Sr2SbH (P4/mmm)

This crystal was built from Ba2SbF (P4/mmm; itself a randomly generated crystal) by replacing Ba by Sr, then replacing F by H.

Structure relaxed by PBEsol in the program GPAW. Relaxed separately: the machine-learned potential SevenNet-l3i5.

Computing times, on virtual CPUs of a shared server
Method | k-points | One run
PBEsol (GPAW) | 7×7×8 | 1.7 min on 2 CPUs
SevenNet-l3i5 | n/a | under 1 s on 1 CPU
One run is the wall time to compute the 4-atom cell from scratch, at fixed geometry with those k-points, plus any analysis of its bands, orbitals and charges, which differs between methods.

data_Sr2SbH
_symmetry_space_group_name_H-M 'P4/mmm'
_symmetry_Int_Tables_number 123
_cell_length_a 5.203
_cell_length_b 5.203
_cell_length_c 4.318
_cell_angle_alpha 90
_cell_angle_beta 90
_cell_angle_gamma 90
loop_
_atom_site_label
_atom_site_fract_x
_atom_site_fract_y
_atom_site_fract_z
H1 0 0 0
Sb1 0.5 0.5 0.5
Sr1 0 0.5 0

Sr has 2 H at 2.60 and 4 Sb at 3.38 Å.

Property | Method and value
Formation energy (eV/atom) | PBEsol gives −0.818, SevenNet-l3i5 gives −0.857
Volume per atom (Å³) | PBEsol gives 29.22, SevenNet-l3i5 gives 31.49
Bulk modulus (GPa) | SevenNet-l3i5 gives 30
Highest TO phonon at Γ (cm⁻¹) | PBEsol gives 680, SevenNet-l3i5 gives 478

It has no band gap in PBEsol.

At 0 K, PBEsol finds no imaginary vibration at the zone centre.